Relaxed point defects in In2AlN3 (Cmc21)

Each is one defect in a periodic cell, named by the atoms that it adds and removes. Nearby atoms may have rearranged, and its site needn't be the most stable one. Unless it was free, the lattice is the bulk crystal's, which may come from another functional.

One N vacancy (Al12In24N35, charge +3), loosely relaxed in r2SCAN:
71
Lattice="10.2064 0 0 0 0 10.8836 5.1032 -8.8104 5.4418" pbc="T T T"
N 5.101 -0.77 0.815
In 1.671 -1.364 2.644
In 3.466 -4.007 2.704
In 6.75 -3.947 2.717
Al 10.194 -3.908 2.711
In 8.538 -1.049 2.698
Al 5.115 -0.946 2.695
N 8.651 -4.803 3.275
N 11.752 -4.803 3.274
N 3.582 -1.885 3.288
N 6.643 -1.867 3.276
N 5.111 -5.096 3.538
N 10.177 -2.181 3.541
Al 10.225 -7.89 5.429
In 6.752 -7.784 5.406
In 13.62 -7.821 5.402
Al 5.106 -4.904 5.416
In 11.857 -4.854 5.446
In 8.544 -4.811 5.431
Al 10.188 -2.001 5.437
In 6.753 -1.902 5.444
In 3.473 -1.928 5.462
N 8.65 -6.938 5.985
N 11.748 -6.941 6.014
N 3.558 -4.012 6.01
N 6.642 -3.993 5.986
N 1.546 -1.075 5.967
N 8.663 -1.067 5.996
N 5.098 -6.65 6.221
N 10.209 -3.706 6.257
N 5.096 -0.767 6.259
Al 4.75 -6.587 8.009
In 8.854 -6.75 8.082
In 6.754 -3.921 8.138
Al 10.224 -3.853 8.145
In 11.884 -6.895 8.172
In 3.415 -3.893 8.17
In 1.647 -1.06 8.195
In 8.544 -1.029 8.163
Al 5.115 -0.922 8.151
N 13.799 -7.778 8.735
N 8.654 -4.777 8.729
N 11.75 -4.815 8.716
N 6.641 -1.866 8.719
N 3.564 -1.845 8.721
N 10.222 -8.056 8.982
N 5.118 -5.094 8.971
N 10.203 -2.165 8.983
Al 10.212 -7.884 10.884
In 13.643 -7.804 10.917
Al 5.103 -4.929 10.874
In 11.849 -4.851 10.889
In 8.546 -4.82 10.904
Al 10.182 -2.004 10.87
In 3.478 -1.914 10.879
In 6.745 -1.922 10.881
In 6.77 -7.79 11.293
N 8.672 -6.919 11.415
N 11.743 -6.938 11.423
N 3.555 -4 11.417
N 6.638 -4.007 11.433
N 8.653 -1.071 11.429
N 1.536 -1.047 11.437
N 5.07 -6.629 11.703
N 10.212 -3.698 11.708
In 8.607 -6.872 13.643
In 11.866 -6.888 13.595
Al 5.079 -6.792 13.617
N 6.657 -7.743 14.091
N 13.766 -7.749 14.142
N 10.223 -8.029 14.424

One N vacancy (Al12In24N35, charge +1), loosely relaxed in r2SCAN:
71
Lattice="10.2064 0 0 0 0 10.8836 5.1032 -8.8104 5.4418" pbc="T T T"
N 5.105 -0.776 0.819
In 3.446 -3.958 2.717
In 6.766 -3.958 2.727
Al 10.223 -3.862 2.714
In 8.558 -1.036 2.711
Al 5.116 -0.942 2.71
In 1.685 -0.966 2.768
N 8.679 -4.802 3.279
N 11.756 -4.805 3.277
N 3.572 -1.871 3.275
N 6.656 -1.871 3.277
N 5.103 -5.101 3.52
N 10.231 -2.138 3.531
Al 10.199 -7.881 5.445
In 6.757 -7.791 5.415
In 13.637 -7.807 5.411
Al 5.107 -4.923 5.414
In 11.86 -4.852 5.447
Al 10.208 -2.003 5.431
In 3.467 -1.924 5.448
In 6.759 -1.915 5.449
In 8.56 -4.863 5.456
N 8.645 -6.955 6.032
N 11.748 -6.944 5.993
N 3.564 -4.01 6.005
N 6.648 -4.007 5.985
N 1.551 -1.061 5.978
N 8.668 -1.073 5.996
N 5.097 -6.649 6.241
N 10.21 -3.707 6.259
N 5.106 -0.774 6.265
Al 4.881 -6.674 8.072
In 6.77 -3.942 8.149
In 8.514 -6.945 8.206
In 11.821 -6.888 8.159
In 3.427 -3.911 8.173
Al 10.206 -3.882 8.154
In 1.647 -1.012 8.155
In 8.561 -1.031 8.169
Al 5.103 -0.926 8.162
N 13.762 -7.755 8.726
N 8.656 -4.838 8.713
N 11.753 -4.811 8.718
N 6.645 -1.868 8.716
N 3.553 -1.85 8.736
N 10.208 -8.05 8.982
N 5.113 -5.091 8.974
N 10.218 -2.169 8.989
In 6.786 -7.8 10.838
Al 10.217 -7.884 10.878
In 13.654 -7.8 10.91
Al 5.113 -4.938 10.877
In 11.857 -4.853 10.89
In 8.559 -4.84 10.89
Al 10.207 -1.997 10.889
In 3.444 -1.909 10.911
In 6.747 -1.921 10.886
N 8.669 -6.939 11.416
N 11.751 -6.941 11.435
N 3.565 -4.008 11.426
N 6.649 -4.007 11.437
N 8.657 -1.068 11.429
N 1.534 -1.042 11.482
N 5.133 -6.663 11.661
N 10.211 -3.705 11.703
In 8.558 -6.886 13.593
In 11.853 -6.889 13.61
Al 5.114 -6.808 13.576
N 6.651 -7.737 14.147
N 13.774 -7.742 14.131
N 10.198 -8.027 14.428

One N vacancy (Al12In24N35, charge +2, atomic moments summing to 0.5 μB), loosely relaxed in r2SCAN:
71
Lattice="10.2064 0 0 0 0 10.8836 5.1032 -8.8104 5.4418" pbc="T T T"
N 5.104 -0.774 0.817
In 3.451 -3.976 2.711
In 6.761 -3.956 2.722
Al 10.217 -3.878 2.709
In 1.685 -1.127 2.714
In 8.548 -1.043 2.704
Al 5.123 -0.945 2.702
N 8.671 -4.797 3.281
N 11.755 -4.805 3.275
N 3.584 -1.876 3.283
N 6.653 -1.873 3.277
N 5.105 -5.096 3.528
N 10.211 -2.153 3.532
Al 10.212 -7.885 5.437
In 6.751 -7.786 5.407
In 13.626 -7.814 5.409
Al 5.106 -4.913 5.414
In 11.859 -4.853 5.444
In 8.554 -4.838 5.45
Al 10.196 -2.005 5.43
In 6.758 -1.911 5.446
In 3.476 -1.931 5.454
N 8.647 -6.948 6.004
N 11.747 -6.941 6
N 3.56 -4.012 6.009
N 6.645 -4.001 5.988
N 1.55 -1.077 5.972
N 8.666 -1.069 5.994
N 5.094 -6.648 6.228
N 10.211 -3.706 6.257
N 5.102 -0.771 6.262
Al 4.82 -6.635 8.041
In 6.762 -3.934 8.146
Al 10.214 -3.875 8.147
In 8.647 -6.876 8.154
In 11.841 -6.885 8.16
In 3.422 -3.905 8.172
In 1.647 -1.036 8.178
In 8.553 -1.028 8.165
Al 5.109 -0.924 8.156
N 13.772 -7.765 8.726
N 8.654 -4.818 8.716
N 11.753 -4.811 8.719
N 6.643 -1.867 8.716
N 3.559 -1.848 8.729
N 10.217 -8.055 8.983
N 5.115 -5.093 8.974
N 10.208 -2.17 8.984
Al 10.218 -7.886 10.879
In 13.645 -7.803 10.907
Al 5.107 -4.932 10.877
In 11.854 -4.852 10.89
In 8.554 -4.826 10.892
Al 10.193 -2.002 10.88
In 3.459 -1.912 10.898
In 6.746 -1.923 10.883
In 6.78 -7.796 11.093
N 8.676 -6.927 11.416
N 11.748 -6.94 11.428
N 3.56 -4.004 11.423
N 6.645 -4.009 11.435
N 8.654 -1.07 11.428
N 1.534 -1.044 11.453
N 5.096 -6.646 11.683
N 10.21 -3.703 11.702
In 8.584 -6.873 13.621
In 11.861 -6.888 13.602
Al 5.096 -6.799 13.599
N 6.656 -7.739 14.116
N 13.77 -7.745 14.138
N 10.21 -8.027 14.425
